Relaxed structures: P63/mcm Y5Si3(10-10) on Fm-3m Cu(100)

2 cells of Y5Si3(10-10) on 16 of Cu(100), with [1-21-3] along [011]; the film is strained by −0.5% and −4.9% in the plane and +1.6% along its normal. The learned potential PET-MAD placed the film on the substrate, for up to three pairs of terminations. DFT then relaxed up to 6 Å on each side of the interface, with the rest of the substrate held and the rest of the film rigid, and the same atoms of each slab alone.

The interface (112 Cu, 24 Si and 40 Y atoms), relaxed in r2SCAN+rVV10:
176
Lattice="-10.0957 0 0 -2.5239 -10.0957 0 0 0 38.4" pbc="T T F"
Cu -10.096 -7.573 6.508
Cu -7.572 -7.573 6.508
Cu -5.048 -7.573 6.508
Cu -2.524 -7.573 6.508
Cu -10.096 -5.049 6.508
Cu -7.572 -5.049 6.508
Cu -5.048 -5.049 6.508
Cu -2.524 -5.049 6.508
Cu -10.096 -2.525 6.508
Cu -7.572 -2.525 6.508
Cu -5.048 -2.525 6.508
Cu -2.524 -2.525 6.508
Cu -7.572 -0.001 6.508
Cu -5.048 -0.001 6.508
Cu -2.524 -0.001 6.508
Cu 0 -0.001 6.508
Cu -11.358 -8.835 8.226
Cu -8.834 -8.835 8.226
Cu -6.311 -8.835 8.226
Cu -3.787 -8.835 8.226
Cu -11.358 -6.311 8.226
Cu -8.834 -6.311 8.226
Cu -6.311 -6.311 8.226
Cu -3.787 -6.311 8.226
Cu -8.834 -3.787 8.226
Cu -6.311 -3.787 8.226
Cu -3.787 -3.787 8.226
Cu -1.263 -3.787 8.226
Cu -8.834 -1.263 8.226
Cu -6.311 -1.263 8.226
Cu -3.787 -1.263 8.226
Cu -1.263 -1.263 8.226
Cu -10.095 -7.571 10.004
Cu -7.571 -7.571 10.004
Cu -5.047 -7.571 10.004
Cu -2.523 -7.571 10.004
Cu -10.095 -5.047 10.004
Cu -7.571 -5.047 10.004
Cu -5.047 -5.047 10.004
Cu -2.523 -5.047 10.004
Cu -10.095 -2.523 10.004
Cu -7.571 -2.523 10.004
Cu -5.047 -2.523 10.004
Cu -2.523 -2.523 10.004
Cu -7.571 0.001 10.004
Cu -5.047 0.001 10.004
Cu -2.523 0.001 10.004
Cu 0.001 0.001 10.004
Cu -11.358 -8.834 11.757
Cu -8.834 -8.834 11.757
Cu -6.31 -8.834 11.757
Cu -3.786 -8.834 11.757
Cu -11.358 -6.31 11.757
Cu -8.834 -6.31 11.757
Cu -6.31 -6.31 11.757
Cu -3.786 -6.31 11.757
Cu -8.834 -3.786 11.757
Cu -6.31 -3.786 11.757
Cu -3.786 -3.786 11.757
Cu -1.262 -3.786 11.757
Cu -8.834 -1.262 11.757
Cu -6.31 -1.262 11.757
Cu -3.786 -1.262 11.757
Cu -1.262 -1.262 11.757
Cu -7.591 -10.093 13.538
Cu -5.075 -10.085 13.533
Cu -10.116 -7.575 13.531
Cu -7.602 -7.575 13.548
Cu -5.075 -7.554 13.534
Cu -2.563 -7.559 13.535
Cu -10.056 -5.063 13.536
Cu -7.544 -5.065 13.535
Cu -5.019 -5.043 13.548
Cu -2.504 -5.045 13.53
Cu -10.06 -2.52 13.534
Cu -7.546 -2.535 13.536
Cu -5.033 -2.526 13.537
Cu -2.491 -2.512 13.527
Cu -7.605 -0.012 13.528
Cu -0.033 -0.006 13.532
Cu -8.924 -8.857 15.308
Cu -11.463 -8.83 15.26
Cu -6.394 -8.828 15.336
Cu -3.9 -8.802 15.307
Cu -11.358 -6.311 15.306
Cu -6.308 -6.31 15.309
Cu -8.719 -3.824 15.313
Cu -6.227 -3.79 15.341
Cu -3.699 -3.759 15.304
Cu -1.157 -3.794 15.258
Cu -8.839 -1.291 15.33
Cu -6.333 -1.271 15.302
Cu -3.769 -1.253 15.293
Cu -1.256 -1.235 15.322
Cu -8.84 -6.34 15.356
Cu -3.779 -6.28 15.35
Cu -9.922 -2.63 17.049
Cu -2.702 -10 17.052
Cu -10.246 -7.648 17.066
Cu -5.154 -7.554 17.104
Cu -7.455 -5.073 17.112
Cu -2.381 -4.97 17.06
Cu -4.861 -2.46 17.073
Cu -2.321 -2.495 17.11
Cu -5.237 -0.055 17.075
Cu -7.775 -0.024 17.123
Cu -7.724 -7.565 17.178
Cu -2.663 -7.456 17.192
Cu -9.961 -5.175 17.204
Cu -4.886 -5.052 17.175
Cu -7.404 -2.473 17.232
Cu -2.704 -0.056 17.215
Si -11.533 -8.787 18.805
Si -1.102 -3.829 18.795
Si -6.984 -9.058 18.931
Si -5.663 -3.567 18.91
Y -4.223 -8.791 19.525
Y -6.281 -6.317 19.475
Y -8.41 -3.891 19.531
Y -10.075 -1.275 19.464
Y -3.387 -1.855 19.709
Y -6.692 -0.726 19.715
Y -9.551 -7.017 19.772
Y -2.972 -5.717 19.765
Y -7.002 -8.926 21.773
Y -11.813 -8.837 21.765
Si -4.666 -7.041 21.804
Si -7.915 -5.629 21.808
Y -10.886 -3.822 21.764
Y -5.593 -3.739 21.768
Si -8.455 -2.019 21.787
Si -1.618 -0.558 21.784
Y -9.625 -6.969 23.567
Y -2.975 -5.692 23.572
Y -3.32 -1.914 23.559
Y -6.755 -0.652 23.557
Y -4.406 -8.857 24.231
Y -6.298 -6.333 24.228
Y -8.192 -3.809 24.231
Y -10.083 -1.286 24.228
Si -7.273 -9.109 24.669
Si -11.632 -8.603 24.673
Si -11.059 -4.061 24.669
Si -5.322 -3.555 24.673
Si -4.115 -6.585 26.247
Si -8.478 -6.079 26.243
Si -7.901 -1.537 26.247
Si -2.168 -1.032 26.243
Y -9.454 -8.857 26.687
Y -11.345 -6.331 26.686
Y -3.144 -3.809 26.687
Y -5.035 -1.283 26.686
Y -2.686 -9.506 27.354
Y -6.119 -8.211 27.354
Y -6.472 -4.458 27.354
Y -9.905 -3.163 27.354
Y -3.833 -6.378 29.137
Y -8.761 -6.292 29.136
Y -7.619 -1.33 29.137
Y -2.451 -1.244 29.136
Si -7.798 -9.571 29.172
Si -11.111 -8.142 29.174
Si -1.488 -4.523 29.172
Si -4.801 -3.094 29.174
Y -2.703 -9.531 31.125
Y -6.107 -8.185 31.123
Y -6.489 -4.484 31.125
Y -9.893 -3.137 31.123
Y -9.456 -8.86 31.577
Y -11.346 -6.333 31.577
Y -3.146 -3.812 31.577
Y -5.037 -1.285 31.577
Si -4.051 -6.474 31.968
Si -8.546 -6.199 31.966
Si -7.837 -1.427 31.968
Si -2.236 -1.151 31.966

The strained slab of P63/mcm Y5Si3(10-10) alone (24 Si and 40 Y atoms), relaxed in r2SCAN+rVV10:
64
Lattice="-10.0957 0 0 -2.5239 -10.0957 0 0 0 26.88" pbc="T T F"
Si -7.073 -9.142 6.902
Si -11.62 -8.85 6.899
Si -10.859 -4.092 6.902
Si -5.309 -3.804 6.899
Y -4.31 -8.8 7.399
Y -6.373 -6.411 7.358
Y -8.095 -3.752 7.398
Y -10.158 -1.363 7.359
Y -9.761 -6.876 7.769
Y -3.035 -5.537 7.785
Y -3.451 -1.83 7.769
Y -6.821 -0.489 7.785
Y -7.018 -8.911 9.747
Si -7.955 -5.587 9.744
Y -10.804 -3.863 9.747
Si -1.645 -0.54 9.745
Y -11.893 -8.804 9.751
Si -4.686 -7.033 9.75
Y -5.584 -3.756 9.751
Si -8.471 -1.986 9.75
Y -9.622 -6.978 11.536
Y -2.974 -5.699 11.54
Y -3.312 -1.93 11.536
Y -6.76 -0.651 11.541
Y -4.411 -8.855 12.217
Y -6.303 -6.331 12.213
Y -8.197 -3.807 12.217
Y -10.089 -1.283 12.213
Si -7.279 -9.107 12.655
Si -11.637 -8.601 12.658
Si -11.065 -4.059 12.655
Si -5.327 -3.553 12.658
Si -4.12 -6.583 14.232
Si -8.483 -6.077 14.229
Si -7.906 -1.535 14.232
Si -2.174 -1.029 14.229
Y -9.46 -8.855 14.673
Y -11.35 -6.329 14.671
Y -3.15 -3.807 14.673
Y -5.04 -1.281 14.671
Y -2.692 -9.504 15.34
Y -6.125 -8.209 15.34
Y -6.478 -4.456 15.34
Y -9.91 -3.161 15.34
Y -3.839 -6.375 17.122
Y -8.766 -6.289 17.122
Y -7.625 -1.327 17.122
Y -2.456 -1.242 17.122
Si -7.803 -9.569 17.157
Si -11.116 -8.14 17.159
Si -1.493 -4.521 17.157
Si -4.806 -3.092 17.159
Y -2.708 -9.529 19.111
Y -6.113 -8.183 19.108
Y -6.494 -4.481 19.111
Y -9.899 -3.135 19.108
Y -9.461 -8.858 19.562
Y -11.352 -6.331 19.563
Y -3.151 -3.81 19.562
Y -5.042 -1.283 19.563
Si -4.056 -6.472 19.953
Si -8.551 -6.197 19.951
Si -7.842 -1.424 19.953
Si -2.241 -1.149 19.951

The interface (112 Cu, 24 Si and 40 Y atoms), relaxed in r2SCAN+rVV10:
176
Lattice="-10.0957 0 0 -2.5239 -10.0957 0 0 0 40.32" pbc="T T F"
Cu -10.096 -7.573 7.39
Cu -7.572 -7.573 7.39
Cu -5.048 -7.573 7.39
Cu -2.524 -7.573 7.39
Cu -10.096 -5.049 7.39
Cu -7.572 -5.049 7.39
Cu -5.048 -5.049 7.39
Cu -2.524 -5.049 7.39
Cu -10.096 -2.525 7.39
Cu -7.572 -2.525 7.39
Cu -5.048 -2.525 7.39
Cu -2.524 -2.525 7.39
Cu -7.572 -0.001 7.39
Cu -5.048 -0.001 7.39
Cu -2.524 -0.001 7.39
Cu 0 -0.001 7.39
Cu -11.358 -8.835 9.108
Cu -8.834 -8.835 9.108
Cu -6.311 -8.835 9.108
Cu -3.787 -8.835 9.108
Cu -11.358 -6.311 9.108
Cu -8.834 -6.311 9.108
Cu -6.311 -6.311 9.108
Cu -3.787 -6.311 9.108
Cu -8.834 -3.787 9.108
Cu -6.311 -3.787 9.108
Cu -3.787 -3.787 9.108
Cu -1.263 -3.787 9.108
Cu -8.834 -1.263 9.108
Cu -6.311 -1.263 9.108
Cu -3.787 -1.263 9.108
Cu -1.263 -1.263 9.108
Cu -10.095 -7.571 10.886
Cu -7.571 -7.571 10.886
Cu -5.047 -7.571 10.886
Cu -2.523 -7.571 10.886
Cu -10.095 -5.047 10.886
Cu -7.571 -5.047 10.886
Cu -5.047 -5.047 10.886
Cu -2.523 -5.047 10.886
Cu -10.095 -2.523 10.886
Cu -7.571 -2.523 10.886
Cu -5.047 -2.523 10.886
Cu -2.523 -2.523 10.886
Cu -7.571 0.001 10.886
Cu -5.047 0.001 10.886
Cu -2.523 0.001 10.886
Cu 0.001 0.001 10.886
Cu -11.358 -8.834 12.64
Cu -8.834 -8.834 12.64
Cu -6.31 -8.834 12.64
Cu -3.786 -8.834 12.64
Cu -11.358 -6.31 12.64
Cu -8.834 -6.31 12.64
Cu -6.31 -6.31 12.64
Cu -3.786 -6.31 12.64
Cu -8.834 -3.786 12.64
Cu -6.31 -3.786 12.64
Cu -3.786 -3.786 12.64
Cu -1.262 -3.786 12.64
Cu -8.834 -1.262 12.64
Cu -6.31 -1.262 12.64
Cu -3.786 -1.262 12.64
Cu -1.262 -1.262 12.64
Cu -10.101 -7.608 14.421
Cu -2.494 -7.564 14.371
Cu -7.614 -7.542 14.413
Cu -5.098 -7.544 14.383
Cu -10.097 -5.042 14.428
Cu -5.01 -5.014 14.446
Cu -10.05 -2.553 14.417
Cu -2.526 -2.556 14.42
Cu -5.03 -2.518 14.433
Cu -10.026 -0.007 14.381
Cu -2.596 0.001 14.404
Cu -7.628 -10.079 14.452
Cu -7.532 -5.005 14.458
Cu -2.51 -5.041 14.468
Cu -7.538 -2.52 14.468
Cu -7.578 -0.006 14.484
Cu -3.767 -8.812 15.951
Cu -1.202 -1.232 16.013
Cu -3.796 -6.381 16.148
Cu -8.854 -6.254 16.129
Cu -6.467 -8.695 16.185
Cu -11.337 -6.442 16.172
Cu -6.258 -6.283 16.232
Cu -1.232 -3.741 16.241
Cu -3.82 -1.297 16.174
Cu -8.976 -8.812 16.325
Cu -8.777 -3.754 16.29
Cu -6.132 -3.748 16.275
Cu -8.819 -1.315 16.296
Cu -6.306 -1.266 16.281
Cu -11.423 -8.864 16.371
Cu -3.679 -3.793 16.398
Cu -5.04 -9.828 17.587
Cu -10.173 -5.061 17.801
Cu -2.303 -2.177 17.836
Cu -7.863 -7.354 17.91
Cu -0.149 -0.203 17.944
Cu -4.982 -0.024 17.917
Cu -2.466 -5.583 17.986
Cu -7.326 -5 17.976
Cu -7.391 -2.597 18.031
Cu -3.191 -7.959 18.11
Cu -4.837 -5.201 18.054
Cu -7.651 -0.105 18.158
Cu -9.88 -2.539 18.633
Cu -4.739 -2.462 18.605
Cu -10.823 -7.381 18.697
Cu -5.657 -7.581 18.802
Y -2.225 -3.791 19.975
Y -8.485 -8.807 20.095
Y -8.981 -5.142 20.124
Y -2.577 -0.225 20.108
Y -11.924 -9.778 20.579
Y -5.729 -4.835 20.648
Y -3.293 -6.9 20.672
Y -7.131 -1.884 20.67
Si -10.103 -2.473 21.13
Si -6.143 -7.662 21.248
Si -10.635 -7.11 21.241
Si -4.378 -2.103 21.174
Si -9.721 -9.694 22.625
Si -4.03 -9.181 22.599
Si -3.423 -4.63 22.595
Si -7.792 -4.184 22.645
Y -6.887 -9.813 23.141
Y -10.677 -4.736 23.133
Y -2.145 -1.955 23.139
Y -8.43 -7.008 23.156
Y -11.88 -7.918 23.814
Y -5.147 -6.564 23.817
Y -5.576 -2.858 23.809
Y -8.958 -1.532 23.77
Y -9.276 -9.705 25.591
Y -4.128 -9.631 25.591
Si -6.979 -7.884 25.59
Si -10.214 -6.403 25.59
Y -2.966 -4.657 25.591
Y -7.914 -4.583 25.591
Si -10.765 -2.836 25.59
Si -3.904 -1.355 25.59
Y -11.923 -7.79 27.401
Y -5.264 -6.503 27.399
Y -5.613 -2.742 27.401
Y -9.05 -1.455 27.399
Y -6.705 -9.67 28.075
Y -8.596 -7.146 28.072
Y -10.49 -4.622 28.075
Y -2.286 -2.098 28.072
Si -9.572 -9.912 28.489
Si -3.834 -9.425 28.493
Si -3.262 -4.865 28.489
Si -7.62 -4.378 28.493
Si -6.421 -7.386 30.163
Si -10.771 -6.901 30.159
Si -10.207 -2.338 30.163
Si -4.461 -1.853 30.159
Y -11.747 -9.668 30.518
Y -3.548 -7.145 30.474
Y -5.438 -4.62 30.518
Y -7.334 -2.097 30.474
Y -8.425 -9.022 31.162
Y -8.761 -5.277 31.162
Y -2.115 -3.974 31.162
Y -2.451 -0.229 31.162
Si -3.384 -8.998 32.909
Si -3.713 -5.299 32.909
Si -7.17 -3.951 32.909
Si -7.499 -0.252 32.909
Y -11.325 -7.249 33.065
Y -5.876 -7.035 33.065
Y -5.016 -2.201 33.065
Y -9.662 -1.987 33.065

The strained slab of P63/mcm Y5Si3(10-10) alone (24 Si and 40 Y atoms), relaxed in r2SCAN+rVV10:
64
Lattice="-10.0957 0 0 -2.5239 -10.0957 0 0 0 26.88" pbc="T T F"
Y -8.667 -8.895 6.968
Y -8.887 -5.065 6.976
Y -2.355 -3.848 6.968
Y -2.578 -0.016 6.976
Y -3.494 -7.036 7.542
Y -7.28 -1.988 7.542
Y -11.936 -9.754 7.595
Y -5.625 -4.705 7.595
Si -6.437 -7.51 7.863
Si -10.737 -6.924 7.873
Si -10.222 -2.463 7.864
Si -4.427 -1.877 7.873
Si -9.709 -9.822 9.537
Si -3.972 -9.287 9.543
Si -3.398 -4.774 9.537
Si -7.758 -4.239 9.543
Y -6.857 -9.712 9.982
Y -8.574 -7.047 9.971
Y -10.642 -4.664 9.983
Y -2.264 -1.999 9.971
Y -11.924 -7.834 10.656
Y -5.267 -6.562 10.659
Y -5.614 -2.786 10.656
Y -9.053 -1.514 10.659
Y -9.325 -9.698 12.463
Y -4.178 -9.624 12.463
Si -7.028 -7.877 12.462
Si -10.263 -6.396 12.462
Y -3.015 -4.65 12.463
Y -7.963 -4.576 12.463
Si -0.718 -2.829 12.462
Si -3.954 -1.348 12.462
Y -11.972 -7.783 14.273
Y -5.314 -6.496 14.271
Y -5.662 -2.735 14.273
Y -9.1 -1.448 14.271
Y -6.754 -9.663 14.947
Y -8.645 -7.139 14.944
Y -10.54 -4.615 14.947
Y -2.336 -2.091 14.944
Si -9.621 -9.905 15.361
Si -3.884 -9.418 15.364
Si -3.311 -4.857 15.361
Si -7.669 -4.37 15.364
Si -6.47 -7.379 17.035
Si -10.82 -6.894 17.03
Si -10.256 -2.331 17.035
Si -4.511 -1.846 17.03
Y -3.597 -7.137 17.346
Y -7.383 -2.09 17.346
Y -11.797 -9.661 17.39
Y -5.487 -4.613 17.39
Y -8.474 -9.015 18.034
Y -8.81 -5.27 18.034
Y -2.164 -3.967 18.034
Y -2.5 -0.222 18.034
Si -3.433 -8.991 19.781
Si -3.763 -5.292 19.781
Si -7.219 -3.943 19.781
Si -7.549 -0.244 19.781
Y -11.375 -7.242 19.937
Y -5.925 -7.028 19.936
Y -5.065 -2.194 19.937
Y -9.711 -1.98 19.936

The interface (112 Cu, 24 Si and 40 Y atoms), relaxed in r2SCAN+rVV10:
176
Lattice="-10.0957 0 0 -2.5239 -10.0957 0 0 0 38.4" pbc="T T F"
Cu -10.096 -7.573 6.502
Cu -7.572 -7.573 6.502
Cu -5.048 -7.573 6.502
Cu -2.524 -7.573 6.502
Cu -10.096 -5.049 6.502
Cu -7.572 -5.049 6.502
Cu -5.048 -5.049 6.502
Cu -2.524 -5.049 6.502
Cu -10.096 -2.525 6.502
Cu -7.572 -2.525 6.502
Cu -5.048 -2.525 6.502
Cu -2.524 -2.525 6.502
Cu -7.572 -0.001 6.502
Cu -5.048 -0.001 6.502
Cu -2.524 -0.001 6.502
Cu 0 -0.001 6.502
Cu -11.358 -8.835 8.22
Cu -8.834 -8.835 8.22
Cu -6.311 -8.835 8.22
Cu -3.787 -8.835 8.22
Cu -11.358 -6.311 8.22
Cu -8.834 -6.311 8.22
Cu -6.311 -6.311 8.22
Cu -3.787 -6.311 8.22
Cu -8.834 -3.787 8.22
Cu -6.311 -3.787 8.22
Cu -3.787 -3.787 8.22
Cu -1.263 -3.787 8.22
Cu -8.834 -1.263 8.22
Cu -6.311 -1.263 8.22
Cu -3.787 -1.263 8.22
Cu -1.263 -1.263 8.22
Cu -10.095 -7.571 9.998
Cu -7.571 -7.571 9.998
Cu -5.047 -7.571 9.998
Cu -2.523 -7.571 9.998
Cu -10.095 -5.047 9.998
Cu -7.571 -5.047 9.998
Cu -5.047 -5.047 9.998
Cu -2.523 -5.047 9.998
Cu -10.095 -2.523 9.998
Cu -7.571 -2.523 9.998
Cu -5.047 -2.523 9.998
Cu -2.523 -2.523 9.998
Cu -7.571 0.001 9.998
Cu -5.047 0.001 9.998
Cu -2.523 0.001 9.998
Cu 0.001 0.001 9.998
Cu -11.358 -8.834 11.752
Cu -8.834 -8.834 11.752
Cu -6.31 -8.834 11.752
Cu -3.786 -8.834 11.752
Cu -11.358 -6.31 11.752
Cu -8.834 -6.31 11.752
Cu -6.31 -6.31 11.752
Cu -3.786 -6.31 11.752
Cu -8.834 -3.786 11.752
Cu -6.31 -3.786 11.752
Cu -3.786 -3.786 11.752
Cu -1.262 -3.786 11.752
Cu -8.834 -1.262 11.752
Cu -6.31 -1.262 11.752
Cu -3.786 -1.262 11.752
Cu -1.262 -1.262 11.752
Cu -7.561 -10.09 13.538
Cu -2.543 -10.087 13.539
Cu -10.097 -7.563 13.508
Cu -7.581 -7.562 13.532
Cu -5.055 -7.582 13.525
Cu -2.568 -7.551 13.525
Cu -10.107 -5.039 13.547
Cu -10.109 -2.526 13.51
Cu -7.55 -2.548 13.517
Cu -5.039 -2.534 13.499
Cu -2.507 -2.529 13.542
Cu -7.564 -0.009 13.539
Cu -7.567 -5.056 13.584
Cu -5.053 -5.065 13.567
Cu -2.546 -5.035 13.589
Cu -2.52 -0.007 13.554
Cu -11.393 -8.764 15.221
Cu -8.838 -1.339 15.222
Cu -8.816 -8.795 15.316
Cu -6.319 -8.808 15.314
Cu -8.917 -6.354 15.341
Cu -11.371 -6.331 15.301
Cu -8.858 -3.754 15.321
Cu -6.242 -3.733 15.349
Cu -3.847 -3.71 15.334
Cu -6.247 -1.309 15.298
Cu -3.779 -1.313 15.298
Cu -3.831 -8.821 15.378
Cu -6.282 -6.403 15.355
Cu -3.883 -6.393 15.392
Cu -1.201 -3.701 15.371
Cu -1.256 -1.278 15.38
Cu -7.558 -5.068 16.728
Cu -2.584 -5.007 16.718
Cu -7.625 -0.036 16.768
Cu -12.504 -10.067 16.92
Cu -2.627 -0.05 17
Cu -5.049 -0.007 17.02
Cu -10.237 -7.64 17.136
Cu -9.865 -2.439 17.241
Cu -2.605 -7.601 17.304
Cu -10.192 -5.056 17.304
Cu -7.394 -2.471 17.284
Cu -7.705 -7.522 17.363
Cu -5.136 -5.056 17.369
Cu -4.938 -2.568 17.385
Cu -5.084 -7.571 17.472
Cu -2.345 -2.573 17.537
Si -6.489 -8.837 18.961
Si -3.849 -1.221 18.999
Y -3.747 -10.047 19.218
Y -9.208 -9.949 19.179
Si -9.971 -6.763 19.246
Y -2.655 -5.334 19.175
Y -7.914 -4.696 19.158
Si -10.682 -3.256 19.223
Y -5.15 -6.916 20.709
Y -5.396 -3.064 20.678
Y -8.906 -1.863 20.899
Y -11.685 -8.153 20.96
Y -8.368 -7.483 21.549
Y -2.163 -2.509 21.513
Y -10.318 -5.004 21.624
Y -6.508 -10.046 21.659
Si -3.624 -9.816 22.029
Si -3.154 -5.299 21.972
Si -7.383 -4.681 21.958
Si -6.886 -0.197 21.996
Si -4.286 -2.245 23.546
Si -6.234 -7.753 23.551
Si -10.571 -7.285 23.589
Si -10.048 -2.703 23.57
Y -11.572 -10.045 24.012
Y -3.367 -7.519 24.011
Y -5.262 -4.997 24.012
Y -7.153 -2.471 24.011
Y -8.238 -9.401 24.685
Y -8.588 -5.643 24.687
Y -1.929 -4.353 24.685
Y -2.279 -0.595 24.687
Si -3.093 -9.303 26.494
Y -5.94 -7.557 26.495
Y -10.889 -7.483 26.495
Si -3.643 -5.735 26.494
Si -6.878 -4.255 26.494
Y -9.726 -2.509 26.495
Y -4.579 -2.435 26.495
Si -7.429 -0.687 26.494
Y -8.239 -9.396 28.284
Y -8.586 -5.643 28.288
Y -1.929 -4.348 28.284
Y -2.276 -0.596 28.288
Y -11.569 -10.045 28.957
Y -3.366 -7.521 28.962
Y -5.259 -4.997 28.957
Y -7.152 -2.473 28.962
Si -6.234 -7.775 29.414
Si -10.593 -7.266 29.413
Si -10.02 -2.728 29.414
Si -4.284 -2.218 29.413
Si -3.106 -5.263 31.05
Si -6.892 -0.215 31.05
Si -3.63 -9.772 31.051
Si -7.416 -4.724 31.051
Y -6.525 -10.046 31.372
Y -8.411 -7.519 31.368
Y -10.311 -4.998 31.372
Y -2.101 -2.471 31.368
Y -11.691 -8.135 31.987
Y -5.13 -6.904 31.985
Y -5.382 -3.087 31.987
Y -8.916 -1.856 31.985

The strained slab of P63/mcm Y5Si3(10-10) alone (24 Si and 40 Y atoms), relaxed in r2SCAN+rVV10:
64
Lattice="-10.0957 0 0 -2.5239 -10.0957 0 0 0 26.88" pbc="T T F"
Y -9.259 -9.532 6.897
Y -7.642 -5.533 6.897
Y -4.134 -10.011 7.006
Y -2.67 -5.053 7.006
Si -6.76 -8.294 7.18
Si -10.141 -6.77 7.181
Si -0.965 -2.801 7.17
Si -3.318 -2.166 7.173
Y -5.391 -3.194 8.746
Y -8.986 -1.776 8.744
Y -11.786 -8.127 8.906
Y -5.113 -6.939 8.904
Y -10.293 -4.94 9.453
Y -4.086 -0.031 9.451
Y -8.449 -7.532 9.625
Si -7.428 -4.763 9.804
Y -2.14 -2.483 9.79
Si -6.951 -0.204 9.804
Si -3.714 -9.774 9.908
Si -3.092 -5.29 9.908
Si -6.249 -7.827 11.543
Si -10.65 -7.239 11.543
Si -9.997 -2.768 11.537
Si -4.379 -2.203 11.538
Y -11.608 -10.057 11.96
Y -3.403 -7.531 11.958
Y -5.298 -5.009 11.96
Y -7.188 -2.483 11.958
Y -8.274 -9.413 12.632
Y -8.624 -5.655 12.634
Y -1.964 -4.365 12.632
Y -2.314 -0.607 12.634
Si -3.128 -9.315 14.442
Y -5.976 -7.569 14.442
Y -10.924 -7.495 14.443
Si -3.679 -5.747 14.441
Si -6.914 -4.267 14.442
Y -9.762 -2.521 14.442
Y -4.615 -2.447 14.443
Si -7.465 -0.7 14.441
Y -8.274 -9.409 16.231
Y -8.622 -5.656 16.236
Y -1.965 -4.361 16.231
Y -2.312 -0.608 16.236
Y -11.605 -10.057 16.904
Y -3.402 -7.533 16.91
Y -5.295 -5.009 16.904
Y -7.187 -2.485 16.91
Si -6.27 -7.788 17.362
Si -10.629 -7.279 17.36
Si -10.056 -2.74 17.362
Si -4.319 -2.231 17.36
Si -3.666 -9.784 18.998
Si -3.142 -5.275 18.997
Si -7.451 -4.736 18.998
Si -6.928 -0.227 18.997
Y -6.561 -10.058 19.32
Y -8.447 -7.531 19.316
Y -10.347 -5.01 19.32
Y -2.137 -2.483 19.316
Y -11.727 -8.148 19.934
Y -5.166 -6.916 19.932
Y -5.417 -3.1 19.934
Y -8.952 -1.868 19.932
